Relaxed structures: I4/mmm Pt2Si(112) on P-3m1 SrZn2As2(10-11)

3 cells of Pt2Si(112) on 2 of SrZn2As2(10-11), with [11-1] along [1-210]; the film is strained by +3.1% and −2.9% in the plane and −0.3% along its normal. The learned potential PET-MAD placed the film on the substrate, for up to three pairs of terminations. DFT then relaxed up to 6 Å on each side of the interface, with the rest of the substrate held and the rest of the film rigid, and the same atoms of each slab alone.

The interface (28 As, 36 Pt, 18 Si, 14 Sr and 28 Zn atoms), relaxed in r2SCAN+rVV10:
124
Lattice="4.2022 0 0 0 16.2186 0 0 0 46.08" pbc="T T F"
Zn 4.199 2.88 6.68
Zn 2.098 10.989 6.68
As 2.097 4.111 6.834
As 4.198 12.22 6.834
Sr 4.194 6.382 7.018
Sr 2.092 14.491 7.018
As 4.194 0.538 7.216
As 2.093 8.647 7.216
Zn 2.095 1.651 8.138
Zn 4.196 9.76 8.138
Zn 2.102 4.517 9.354
Zn 0.001 12.626 9.354
As 4.2 5.735 10.091
As 2.099 13.845 10.091
Sr 2.096 8.035 10.323
Sr 4.197 16.145 10.323
As 2.098 2.232 10.558
As 4.199 10.341 10.558
Zn 0 3.435 11.273
Zn 2.101 11.545 11.273
Zn 0 6.194 12.603
Zn 2.101 14.303 12.603
As 2.101 7.382 13.364
As 0 15.491 13.364
Sr 2.101 1.577 13.564
Sr 0 9.686 13.564
As 0 3.88 13.764
As 2.101 11.99 13.764
Zn 2.101 5.069 14.525
Zn 0 13.178 14.525
Zn 2.101 7.827 15.855
Zn 0 15.936 15.855
As 2.101 0.906 16.616
As 0 9.015 16.616
Sr 0 3.21 16.816
Sr 2.101 11.319 16.816
As 2.101 5.514 17.017
As 0 13.623 17.017
Zn 0 6.702 17.777
Zn 2.101 14.811 17.777
Zn 2.101 1.351 19.107
Zn 0 9.46 19.107
As 0 2.539 19.868
As 2.101 10.648 19.868
Sr 2.101 4.843 20.068
Sr 0 12.952 20.068
As 0 7.147 20.269
As 2.101 15.256 20.269
Zn 0 0.226 21.03
Zn 2.101 8.335 21.03
Zn 0 2.984 22.359
Zn 2.101 11.093 22.359
As 2.129 4.195 23.078
As 4.192 12.28 23.115
Sr 0.047 6.484 23.344
Sr 2.085 14.604 23.326
As 4.17 0.664 23.504
As 2.179 8.779 23.535
Zn 2.056 1.868 24.16
Zn 0.1 9.963 24.188
Zn 2.172 4.702 25.549
Zn 0.013 12.802 25.57
As 0.122 5.886 26.4
As 2.058 14.023 26.386
As 2.045 2.378 26.624
Sr 4.164 0.046 26.662
Sr 2.248 8.214 26.7
As 0.128 10.483 26.726
Zn 4.091 3.557 27.209
Zn 2.292 11.687 27.243
Pt 1.808 13.68 28.932
Pt 0.247 5.446 29.025
Pt 0.939 10.761 29.205
Pt 0.958 2.753 29.364
Pt 0.511 8.095 29.417
Pt 1.075 0.102 29.543
Si 3.133 1.365 29.462
Si 2.447 6.728 29.511
Si 3.885 12.675 29.541
Si 0.887 4.245 31.181
Si 0.777 9.56 31.305
Pt 2.937 10.913 31.26
Si 0.946 14.792 31.294
Pt 3.028 2.8 31.379
Pt 2.953 5.472 31.438
Pt 2.819 8.225 31.407
Pt 3.11 0.034 31.48
Pt 3.032 13.605 31.502
Pt 0.948 2.787 33.327
Pt 0.881 10.874 33.332
Pt 0.982 0.07 33.376
Si 3.066 1.443 33.386
Pt 0.929 5.482 33.372
Si 3.006 6.848 33.388
Pt 0.872 8.177 33.376
Si 2.978 12.165 33.383
Pt 0.903 13.561 33.403
Pt 3.078 0.057 35.381
Pt 3.078 2.774 35.38
Si 0.976 4.119 35.386
Pt 3.078 5.463 35.381
Pt 3.078 8.181 35.38
Si 0.976 9.526 35.386
Pt 3.078 10.869 35.381
Pt 3.078 13.587 35.38
Si 0.976 14.932 35.386
Pt 1.087 0.076 37.382
Si 3.18 1.419 37.411
Pt 1.087 2.757 37.384
Pt 1.087 5.482 37.382
Si 3.18 6.825 37.411
Pt 1.087 8.164 37.384
Pt 1.087 10.889 37.382
Si 3.18 12.232 37.411
Pt 1.087 13.57 37.384
Pt 3.24 0.042 39.322
Pt 3.238 2.798 39.321
Pt 3.24 5.448 39.322
Pt 3.238 8.204 39.321
Pt 3.24 10.854 39.322
Pt 3.238 13.61 39.321
Si 1.136 4.125 39.435
Si 1.136 9.531 39.435
Si 1.136 14.937 39.435

The strained slab of I4/mmm Pt2Si(112) alone (36 Pt and 18 Si atoms), relaxed in r2SCAN+rVV10:
54
Lattice="4.2022 0 0 0 16.2186 0 0 0 24" pbc="T T F"
Si 2.923 1.409 6.947
Si 2.924 6.815 6.947
Si 2.924 12.222 6.947
Pt 0.825 0.091 7.067
Pt 0.826 2.727 7.067
Pt 0.826 5.497 7.067
Pt 0.826 8.133 7.067
Pt 0.826 10.903 7.067
Pt 0.826 13.539 7.067
Pt 2.972 0.044 8.998
Pt 2.972 2.774 8.998
Si 0.874 4.112 8.977
Pt 2.972 5.45 8.998
Pt 2.973 8.18 8.998
Si 0.875 9.518 8.978
Pt 2.973 10.856 8.998
Pt 2.973 13.586 8.998
Si 0.875 14.924 8.977
Pt 0.971 0.062 10.998
Si 3.072 1.408 10.98
Pt 0.971 2.754 10.998
Pt 0.971 5.468 10.998
Si 3.073 6.814 10.98
Pt 0.972 8.16 10.998
Pt 0.971 10.875 10.998
Si 3.073 12.22 10.98
Pt 0.971 13.566 10.998
Pt 3.185 0.049 13.009
Pt 3.186 2.766 13.009
Si 1.083 4.111 13.014
Pt 3.185 5.455 13.009
Pt 3.186 8.173 13.009
Si 1.083 9.518 13.014
Pt 3.185 10.861 13.009
Pt 3.186 13.579 13.009
Si 1.083 14.924 13.014
Pt 1.194 0.068 15.01
Si 3.288 1.411 15.04
Pt 1.195 2.749 15.013
Pt 1.194 5.474 15.01
Si 3.288 6.817 15.04
Pt 1.195 8.156 15.013
Pt 1.194 10.881 15.01
Si 3.288 12.223 15.04
Pt 1.195 13.562 15.013
Pt 3.346 2.79 16.95
Pt 3.346 8.196 16.95
Pt 3.346 13.602 16.95
Pt 3.348 0.034 16.95
Pt 3.348 5.44 16.95
Pt 3.348 10.846 16.95
Si 1.243 4.117 17.064
Si 1.243 9.523 17.064
Si 1.243 14.929 17.064
